Relaxed structures from a DFT study of the aqueous cleavage of the Si-N bond of Si(CH3)3-NHSiH3 (a cluster model of SiCN) by HF2⁻; 3 further explicit waters

They can include metastable forms and fragments. Learned potentials proposed many of the starting structures.

The reactants' complex (3 C, 2 F, 20 H, 1 N, 3 O and 2 Si atoms, charge -1, singlet), relaxed in B3LYP-D4 in a continuum of water:
31
pbc="F F F"
C 1.391 0.862 -1.392
Si 0.867 1.259 0.355
C -0.365 2.664 0.381
C 2.357 1.722 1.39
N 0.083 -0.177 1.007
Si -0.356 -0.414 2.663
F 0.657 -2.783 -0.311
F 0.484 -2.465 -2.567
O -2.442 -0.471 -0.424
O -1.605 -0.866 -3.051
O -2.006 -3.203 0.213
H 1.896 1.732 -1.844
H 2.091 0.012 -1.415
H 0.523 0.607 -2.019
H -0.726 2.858 1.404
H 0.097 3.591 0.004
H -1.239 2.434 -0.25
H 2.845 2.628 0.993
H 2.069 1.928 2.435
H 3.102 0.908 1.398
H 0.583 -2.62 -1.457
H -0.679 0.909 3.252
H -1.546 -1.296 2.779
H 0.728 -1.029 3.479
H 0.367 -1.05 0.538
H -1.609 -0.268 0.061
H -2.163 -0.549 -1.366
H -1.253 -0.048 -3.436
H -0.813 -1.44 -2.913
H -1.036 -3.148 0.077
H -2.302 -2.287 0.016

The products' complex (3 C, 2 F, 20 H, 1 N, 3 O and 2 Si atoms, charge -1, singlet), relaxed in B3LYP-D4 in a continuum of water:
31
pbc="F F F"
C 3.888 0.542 0.267
Si 2.052 0.649 0.017
C 1.261 1.95 1.075
C 1.579 0.762 -1.773
N -2.056 0.262 -0.129
Si -2.562 1.622 -1.074
F 1.442 -0.809 0.547
F -1.823 -3.445 0.833
O -0.506 -1.879 2.467
O -0.465 -2.35 -1.109
O -3.896 -1.84 0.602
H 4.365 1.478 -0.071
H 4.139 0.397 1.33
H 4.321 -0.289 -0.313
H 1.626 2.946 0.773
H 0.165 1.942 0.969
H 1.511 1.803 2.138
H 1.944 1.713 -2.197
H 0.487 0.729 -1.901
H 2.024 -0.064 -2.351
H -1.471 -0.442 -0.591
H -1.477 2.567 -1.459
H -3.179 1.104 -2.32
H -3.564 2.387 -0.29
H -1.011 -2.489 1.863
H 0.144 -1.451 1.887
H -1.657 0.459 0.79
H 0.272 -1.923 -0.645
H -0.985 -2.798 -0.384
H -3.402 -1.027 0.342
H -3.166 -2.505 0.708

An intermediate (3 C, 2 F, 20 H, 1 N, 3 O and 2 Si atoms, charge -1, singlet), relaxed in B3LYP-D4 in a continuum of water:
31
pbc="F F F"
C 1.539 -0.693 0.487
Si 0.305 0.401 -0.42
C 0.68 0.879 -2.196
C -1.403 0.846 0.235
N -0.695 -1.441 -1.16
Si 0.107 -2.521 -2.299
F 1.075 1.861 0.311
F -1.273 -2.539 1.276
O -0.774 -1.019 3.23
O 0.065 4.346 -0.094
O 0.427 1.516 3.128
H 1.401 -1.774 0.36
H 2.551 -0.434 0.132
H 1.511 -0.473 1.564
H 1.459 0.225 -2.624
H 1.045 1.915 -2.265
H -0.214 0.787 -2.832
H -2.118 0.901 -0.602
H -1.776 0.083 0.934
H -1.407 1.817 0.75
H -0.925 -1.909 -0.247
H -0.443 -3.898 -2.216
H 1.555 -2.57 -1.999
H -0.107 -1.994 -3.666
H -1.591 -1.127 -1.547
H -0.959 -1.63 2.436
H -0.292 -1.568 3.866
H 0.421 3.442 0.052
H -0.881 4.261 0.094
H 0.693 1.693 2.207
H 0.022 0.618 3.106
